Relaxed structures: I4/m Nb5Se4(110) on R3m Sb2TeSe2(0001)

4 cells of Nb5Se4(110) on 7 of Sb2TeSe2(0001), with [001] along [10-10]; the film is strained by +3.4% and +2.8% in the plane and −2.1% along its normal. The learned potential PET-MAD placed the film on the substrate, for up to three pairs of terminations. DFT then relaxed up to 6 Å on each side of the interface, with the rest of the substrate held and the rest of the film rigid, and the same atoms of each slab alone.

The interface (40 Nb, 42 Sb, 74 Se and 21 Te atoms), relaxed in r2SCAN+rVV10:
177
Lattice="0 7.1247 0 -14.3972 -3.5624 0 0 0 56" pbc="T T F"
Se -14.392 -1.188 7.453
Se -10.279 -1.188 7.453
Se -6.165 -1.188 7.453
Se -12.335 2.375 7.453
Se -8.222 2.375 7.453
Se -4.108 2.375 7.453
Se -2.052 5.937 7.453
Sb -12.338 0 8.949
Sb -8.225 0 8.949
Sb -4.111 0 8.949
Sb -14.395 3.562 8.949
Sb -10.281 3.562 8.949
Sb -6.168 3.562 8.949
Sb -2.054 3.562 8.949
Se -12.335 -2.372 10.779
Se -14.392 1.19 10.779
Se -10.278 1.19 10.779
Se -6.165 1.19 10.779
Se -2.051 1.19 10.779
Se -8.221 4.752 10.779
Se -4.108 4.752 10.779
Sb -10.284 -1.187 12.628
Sb -6.17 -1.187 12.628
Sb -12.34 2.375 12.628
Sb -8.227 2.375 12.628
Sb -4.114 2.375 12.628
Sb 0 2.375 12.628
Sb -2.057 5.937 12.628
Te -12.34 0 14.398
Te -8.227 0 14.398
Te -4.114 0 14.398
Te 0 0 14.398
Te -10.284 3.562 14.398
Te -6.17 3.562 14.398
Te -2.057 3.562 14.398
Se -12.34 -2.375 17.386
Se -10.284 1.188 17.386
Se -6.17 1.188 17.386
Se -2.057 1.187 17.386
Se -8.227 4.75 17.386
Se -4.114 4.75 17.386
Se 0 4.75 17.386
Sb -10.284 -1.187 18.893
Sb -6.17 -1.187 18.893
Sb -12.34 2.375 18.893
Sb -8.227 2.375 18.893
Sb -4.114 2.375 18.893
Sb 0 2.375 18.893
Sb -2.057 5.937 18.893
Se -12.34 0 20.699
Se -8.227 0 20.699
Se -4.114 0 20.699
Se 0 0 20.699
Se -10.284 3.562 20.699
Se -6.17 3.562 20.699
Se -2.057 3.562 20.699
Sb -12.34 -2.375 22.547
Sb -10.284 1.188 22.547
Sb -6.17 1.188 22.547
Sb -2.057 1.187 22.547
Sb -8.227 4.75 22.547
Sb -4.114 4.75 22.547
Sb 0 4.75 22.547
Te -10.284 -1.187 24.317
Te -6.17 -1.187 24.317
Te -12.34 2.375 24.317
Te -8.227 2.375 24.317
Te -4.114 2.375 24.317
Te 0 2.375 24.317
Te -2.057 5.937 24.317
Se -12.34 0 27.305
Se -8.227 0 27.305
Se -4.114 0 27.305
Se 0 0 27.305
Se -10.284 3.562 27.305
Se -6.17 3.562 27.305
Se -2.057 3.562 27.305
Sb -12.34 -2.375 28.811
Sb -10.284 1.188 28.811
Sb -6.17 1.188 28.811
Sb -2.057 1.187 28.811
Sb -8.227 4.75 28.811
Sb -4.114 4.75 28.811
Sb 0 4.75 28.811
Se -6.196 -1.167 30.602
Se -4.12 2.343 30.592
Se -2.021 5.934 30.646
Se -10.195 -1.155 30.692
Se -12.345 2.256 30.716
Se -8.23 2.413 30.652
Se -0.087 2.397 30.721
Sb -2.067 3.499 32.333
Sb -8.241 0.006 32.35
Sb -12.313 -0.038 32.465
Sb -4.104 0.036 32.614
Sb -10.295 3.489 32.555
Sb -0.004 7.048 32.577
Sb -6.125 3.694 32.661
Te -0.037 4.587 34.126
Te -8.307 4.818 34.2
Te -10.274 1.103 34.271
Te -2.043 1.192 34.265
Te -6.008 1.363 34.37
Te -12.314 -2.538 34.458
Te -4.264 4.961 34.562
Se -7.437 0.145 37.145
Se -0.208 2.04 37.116
Se -7.235 3.714 37.065
Se -0.049 5.603 37.149
Nb -5.398 1.821 37.367
Nb -12.534 3.955 37.422
Nb -5.341 5.595 37.393
Nb -12.502 0.098 37.497
Se -10.435 -1.585 37.702
Se -3.33 0.188 37.769
Se -10.617 2.031 37.879
Se -3.423 3.727 37.879
Nb -8.122 -1.715 38.97
Nb -1.004 0.186 38.973
Nb -8.159 2.079 38.962
Nb -1.001 3.827 38.963
Nb -5.879 3.736 39.445
Nb -13.188 -1.566 39.486
Nb -5.942 0.192 39.456
Nb -13.096 2.011 39.472
Nb -10.89 0.098 39.819
Nb -10.834 3.888 39.834
Nb -3.628 5.605 39.849
Nb -3.64 1.899 39.86
Se -8.372 0.186 40.882
Se -1.197 1.991 40.946
Se -8.377 3.753 41.002
Se -1.163 5.559 40.967
Nb -13.601 -3.359 41.6
Nb -6.402 -1.578 41.6
Nb -13.601 0.203 41.6
Nb -6.402 1.985 41.6
Se -11.54 -1.587 41.763
Se -4.341 0.194 41.763
Se -11.54 1.975 41.763
Se -4.341 3.756 41.763
Se -7.474 -1.571 43.98
Se -0.276 0.21 43.98
Se -7.474 1.992 43.98
Se -0.276 3.773 43.98
Nb -12.616 -1.578 44.15
Nb -5.417 0.203 44.15
Nb -12.616 1.984 44.15
Nb -5.417 3.766 44.15
Se -10.662 0.205 44.755
Se -3.463 1.986 44.755
Se -10.662 3.768 44.755
Se -3.463 5.549 44.755
Nb -8.2 0.21 45.869
Nb -1.002 1.991 45.869
Nb -8.2 3.772 45.869
Nb -1.002 5.553 45.869
Nb -13.084 0.206 46.255
Nb -5.886 1.987 46.255
Nb -13.084 3.768 46.255
Nb -5.886 5.55 46.255
Nb -10.822 -1.574 46.762
Nb -3.624 0.207 46.762
Nb -10.822 1.988 46.762
Nb -3.624 3.769 46.762
Se -8.464 -1.57 47.917
Se -1.266 0.211 47.917
Se -8.464 1.993 47.917
Se -1.266 3.774 47.917
Nb -13.695 -1.572 48.175
Nb -6.497 0.209 48.175
Nb -13.695 1.99 48.175
Nb -6.497 3.771 48.175
Se -11.7 0.208 48.622
Se -4.502 1.989 48.622
Se -11.7 3.771 48.622
Se -4.502 5.552 48.622

The strained slab of I4/m Nb5Se4(110) alone (40 Nb and 32 Se atoms), relaxed in r2SCAN+rVV10:
72
Lattice="0 7.1247 0 -14.3972 -3.5624 0 0 0 25.6" pbc="T T F"
Se -7.309 0.236 7.038
Se -14.289 1.993 6.953
Se -0.111 2.017 7.038
Se -7.09 3.775 6.953
Nb -12.415 0.061 7.478
Nb -5.216 1.842 7.478
Nb -12.435 3.942 7.489
Nb -5.236 5.724 7.488
Se -10.353 -1.58 7.57
Se -3.154 0.201 7.57
Se -10.543 2.021 7.788
Se -3.345 3.802 7.787
Nb -8.058 -1.687 8.893
Nb -0.859 0.095 8.893
Nb -8.098 2.145 8.87
Nb -0.9 3.926 8.87
Nb -13.062 2.003 9.416
Nb -5.863 3.785 9.416
Nb -13.175 -1.556 9.46
Nb -5.976 0.225 9.459
Nb -10.867 0.085 9.735
Nb -3.669 1.867 9.736
Nb -10.812 3.913 9.745
Nb -3.613 5.694 9.746
Se -8.378 0.218 10.822
Se -1.18 2 10.822
Se -8.347 3.782 10.935
Se -1.148 5.564 10.935
Nb -13.585 -3.34 11.549
Nb -6.387 -1.558 11.549
Nb -13.585 0.223 11.549
Nb -6.387 2.004 11.549
Se -11.525 -1.568 11.711
Se -4.326 0.213 11.711
Se -11.525 1.994 11.711
Se -4.326 3.775 11.711
Se -7.459 -1.552 13.929
Se -0.26 0.23 13.929
Se -7.459 2.011 13.929
Se -0.26 3.792 13.929
Nb -12.601 -1.559 14.098
Nb -5.402 0.223 14.098
Nb -12.601 2.004 14.098
Nb -5.402 3.785 14.098
Se -10.646 0.225 14.704
Se -3.448 2.006 14.704
Se -10.646 3.787 14.704
Se -3.448 5.568 14.704
Nb -8.185 0.229 15.818
Nb -0.986 2.01 15.818
Nb -8.185 3.791 15.818
Nb -0.986 5.572 15.818
Nb -13.069 0.225 16.204
Nb -5.87 2.006 16.204
Nb -13.069 3.788 16.204
Nb -5.87 5.569 16.204
Nb -10.807 -1.555 16.711
Nb -3.609 0.226 16.711
Nb -10.807 2.007 16.711
Nb -3.609 3.789 16.711
Se -8.449 -1.55 17.866
Se -1.251 0.231 17.866
Se -8.449 2.012 17.866
Se -1.251 3.793 17.866
Nb -13.68 -1.553 18.124
Nb -6.482 0.228 18.124
Nb -13.68 2.009 18.124
Nb -6.482 3.79 18.124
Se -11.685 0.227 18.57
Se -4.487 2.009 18.57
Se -11.685 3.79 18.57
Se -4.487 5.571 18.57
